Relaxed structures: Pnma SrGd2O4(001) on F-43m CdS(110)

2 cells of SrGd2O4(001) on 3 of CdS(110), with [010] along [1-1-2]; the film is strained by +4.0% and +1.0% in the plane and −1.2% along its normal. The learned potential PET-MAD placed the film on the substrate, for up to three pairs of terminations. DFT then relaxed up to 6 Å on each side of the interface, with the rest of the substrate held and the rest of the film rigid, and the same atoms of each slab alone.

The interface (33 Cd, 32 Gd, 64 O, 33 S and 16 Sr atoms), relaxed in r2SCAN+rVV10:
178
Lattice="4.1451 5.862 0 -8.2902 5.862 0 0 0 60.48" pbc="T T F"
S -2.065 1.59 7.863
S -6.21 7.452 7.863
S -2.065 7.452 7.863
Cd 0.007 0.443 8.511
Cd -4.138 6.305 8.511
Cd 0.007 6.305 8.511
Cd -2.067 2.965 9.96
Cd 2.078 2.965 9.96
Cd -2.067 8.827 9.96
S -4.14 4.418 10.129
S 0.005 4.418 10.129
S -4.14 10.28 10.129
S -2.069 1.511 12.1
S -6.214 7.373 12.1
S -2.069 7.373 12.1
Cd 0.003 0.048 12.194
Cd -4.142 5.91 12.194
Cd 0.003 5.91 12.194
Cd -2.072 2.931 14.204
Cd 2.072 2.931 14.204
S -4.145 4.396 14.204
S 0 4.397 14.204
Cd -2.072 8.793 14.204
S -4.145 10.258 14.204
Cd 0 0 16.277
S -2.073 1.466 16.277
Cd -4.145 5.862 16.277
Cd 0 5.862 16.277
S -6.218 7.327 16.277
S -2.073 7.328 16.277
Cd -2.072 2.931 18.349
Cd 2.072 2.931 18.349
S -4.145 4.396 18.349
S 0 4.397 18.349
Cd -2.072 8.793 18.349
S -4.145 10.258 18.349
Cd 0 0 20.422
S -2.073 1.466 20.422
Cd -4.145 5.862 20.422
Cd 0 5.862 20.422
S -6.218 7.327 20.422
S -2.073 7.328 20.422
Cd -2.072 2.931 22.495
Cd 2.072 2.931 22.495
S -4.145 4.396 22.495
S 0 4.397 22.495
Cd -2.072 8.793 22.495
S -4.145 10.258 22.495
Cd -4.161 5.985 24.424
S 2.106 7.211 24.461
Cd -0.034 5.858 24.582
S -6.231 7.388 24.594
S -2.075 7.388 24.621
Cd -4.075 11.65 24.626
Cd -2.104 2.881 26.436
S -4.172 4.336 26.354
S 0.014 4.291 26.576
Cd -6.106 8.857 26.692
Cd -2.082 8.811 26.778
S -4.101 10.412 26.875
Cd -3.918 6.053 28.056
Cd -0.208 0.748 28.479
S -2.446 1.857 28.65
Cd 0.339 5.586 28.707
S -1.879 7.191 28.718
S -5.974 7.262 28.673
O 1.468 4.432 30.247
O -0.203 1.12 30.619
Sr -4.691 8.735 31.07
O -1.782 4.491 31.243
Sr -6.628 5.772 31.358
Gd 0.014 3.211 31.524
Gd -3.818 3.7 31.581
Gd 2.087 6.149 31.578
Gd -1.816 6.683 31.555
O -4.161 6.176 31.742
O 0.262 7.39 31.677
O -2.105 9.138 31.747
O -6.497 7.932 32.653
O -4.555 10.736 32.67
O -1.397 2.083 33.128
O 0.637 4.889 33.129
O -4 3.886 33.723
O -1.982 6.795 33.75
Gd -4.242 6.245 34.098
Gd -2.198 9.149 34.093
Gd 0.164 0.91 34.235
Gd 2.268 3.81 34.226
Sr 0.554 7.212 34.442
Sr -1.486 4.283 34.512
O -6.327 5.489 34.84
O -4.231 8.42 34.953
O 0.806 2.633 35.44
O 2.867 5.609 35.417
O -3.456 5.663 36.134
O -1.384 8.594 36.134
O -2.236 2.596 36.576
O -0.164 5.527 36.576
Sr -5.633 7.224 36.932
Sr -3.56 10.155 36.932
Gd -4.009 3.846 37.349
Gd -1.937 6.777 37.349
Gd -0.114 3.239 37.374
Gd 1.959 6.17 37.374
O 0.108 0.968 37.75
O 2.18 3.899 37.75
O -5.672 4.98 38.452
O -3.6 7.911 38.452
O -2.535 5.06 38.941
O -0.463 7.991 38.941
O -0.029 3.205 39.641
O 2.044 6.136 39.641
Gd 0.192 0.932 40.017
Gd 2.265 3.863 40.017
Gd -4.2 6.189 40.042
Gd -2.128 9.12 40.042
Sr -2.573 2.818 40.461
Sr -0.501 5.749 40.461
O -5.974 7.441 40.814
O -3.901 10.371 40.814
O -4.754 4.374 41.259
O -2.681 7.305 41.259
O -0.611 1.445 42.047
O 1.462 4.376 42.047
O -1.828 4.511 42.497
O 0.244 7.442 42.497
Sr -6.717 5.75 42.848
Sr -4.645 8.681 42.848
Gd -0.054 3.258 43.266
Gd -3.951 3.863 43.291
Gd 2.018 6.189 43.266
Gd -1.879 6.794 43.291
O -4.173 6.137 43.667
O -2.101 9.068 43.667
O -6.681 7.989 44.365
O -4.608 10.92 44.365
O -1.526 2.047 44.856
O 0.546 4.978 44.856
O -4.036 3.9 45.556
O -1.964 6.831 45.556
Gd -4.257 6.173 45.933
Gd -2.185 9.104 45.933
Gd 0.136 0.915 45.958
Gd 2.208 3.846 45.958
Sr -1.489 4.288 46.376
Sr 0.583 7.219 46.376
O -6.38 5.526 46.732
O -4.308 8.457 46.732
O 0.687 2.733 47.172
O 2.76 5.664 47.172
O -3.456 5.663 47.965
O -1.384 8.594 47.965
O -2.183 2.563 48.409
O -0.11 5.494 48.409
Sr -5.573 7.17 48.837
Sr -3.501 10.101 48.837
Gd -3.995 3.847 49.104
Gd -1.923 6.778 49.104
Gd -0.107 3.29 49.19
Gd 1.966 6.221 49.19
O 0.105 0.946 49.557
O 2.177 3.877 49.557
O -5.585 4.973 50.161
O -3.512 7.904 50.161
O -2.396 4.915 50.573
O -0.324 7.846 50.573
O 0.004 3.209 51.566
O 2.076 6.14 51.566
Gd 0.366 0.767 51.655
Gd 2.438 3.698 51.655
Gd -4.075 6.104 51.841
Gd -2.003 9.035 51.841
Sr -2.58 2.846 51.99
Sr -0.507 5.777 51.99
O -5.912 7.403 52.002
O -3.839 10.334 52.002
O -4.396 4.133 52.742
O -2.323 7.064 52.742

The strained slab of Pnma SrGd2O4(001) alone (32 Gd, 64 O and 16 Sr atoms), relaxed in r2SCAN+rVV10:
112
Lattice="4.1451 5.862 0 -8.2902 5.862 0 0 0 35.84" pbc="T T F"
O -0.188 1.161 6.779
O 1.885 4.092 6.779
O -1.719 4.443 7.434
O 0.354 7.374 7.434
Sr -6.678 5.75 7.541
Sr -4.605 8.681 7.541
Gd 0.107 3.151 7.692
Gd 2.18 6.082 7.692
Gd -3.741 3.674 7.835
Gd -1.668 6.605 7.835
O -4.103 6.127 7.932
O -2.031 9.058 7.932
O -6.477 7.806 8.973
O -4.404 10.737 8.973
O -1.419 2.035 9.381
O 0.653 4.966 9.381
O -3.977 3.839 9.967
O -1.905 6.77 9.967
Gd -4.229 6.214 10.334
Gd -2.157 9.145 10.334
Gd 0.197 0.891 10.46
Gd 2.269 3.822 10.46
Sr -1.425 4.242 10.743
Sr 0.647 7.173 10.743
O -6.277 5.465 11.138
O -4.204 8.396 11.138
O 0.815 2.653 11.666
O 2.887 5.584 11.666
O -3.43 5.648 12.374
O -1.357 8.579 12.374
O -2.209 2.58 12.817
O -0.137 5.511 12.817
Sr -5.606 7.208 13.173
Sr -3.534 10.139 13.173
Gd -0.087 3.224 13.615
Gd -3.983 3.831 13.59
Gd 1.986 6.155 13.615
Gd -1.91 6.762 13.59
O 0.134 0.952 13.991
O 2.207 3.883 13.991
O -5.645 4.964 14.693
O -3.573 7.895 14.693
O -2.509 5.044 15.182
O -0.436 7.975 15.182
O -0.002 3.189 15.881
O 2.07 6.12 15.881
Gd 0.219 0.916 16.258
Gd 2.292 3.847 16.258
Gd -4.174 6.174 16.283
Gd -2.101 9.105 16.283
Sr -2.547 2.802 16.701
Sr -0.474 5.734 16.701
O -5.947 7.425 17.055
O -3.875 10.356 17.055
O -4.727 4.358 17.5
O -2.654 7.289 17.5
O -0.584 1.43 18.288
O 1.488 4.361 18.288
O -1.802 4.495 18.737
O 0.271 7.426 18.737
Sr -6.691 5.735 19.089
Sr -4.618 8.666 19.089
Gd -0.028 3.243 19.506
Gd -3.925 3.847 19.531
Gd 2.045 6.174 19.506
Gd -1.852 6.779 19.531
O -4.147 6.122 19.908
O -2.074 9.053 19.908
O -6.654 7.974 20.606
O -4.581 10.905 20.606
O -1.5 2.031 21.097
O 0.573 4.963 21.097
O -4.01 3.884 21.797
O -1.937 6.815 21.797
Gd 0.162 0.9 22.199
Gd 2.235 3.831 22.199
Gd -4.231 6.158 22.173
Gd -2.158 9.089 22.173
Sr -1.463 4.273 22.616
Sr 0.61 7.204 22.616
O -6.354 5.511 22.973
O -4.281 8.442 22.973
O 0.714 2.718 23.413
O 2.786 5.649 23.413
O -3.43 5.648 24.206
O -1.357 8.579 24.206
O -2.156 2.548 24.65
O -0.084 5.479 24.65
Sr -5.547 7.155 25.077
Sr -3.474 10.086 25.077
Gd -3.969 3.832 25.344
Gd -1.896 6.763 25.344
Gd -0.08 3.275 25.43
Gd 1.992 6.205 25.43
O 0.131 0.93 25.798
O 2.204 3.861 25.798
O -5.558 4.958 26.401
O -3.486 7.889 26.401
O -2.37 4.9 26.814
O -0.297 7.831 26.814
O 0.03 3.194 27.807
O 2.103 6.125 27.807
Gd 0.393 0.752 27.895
Gd 2.465 3.683 27.895
Gd -4.048 6.089 28.081
Gd -1.976 9.02 28.081
Sr -2.553 2.831 28.23
Sr -0.481 5.762 28.23
O -5.885 7.388 28.243
O -3.813 10.319 28.243
O -4.369 4.118 28.983
O -2.297 7.049 28.983
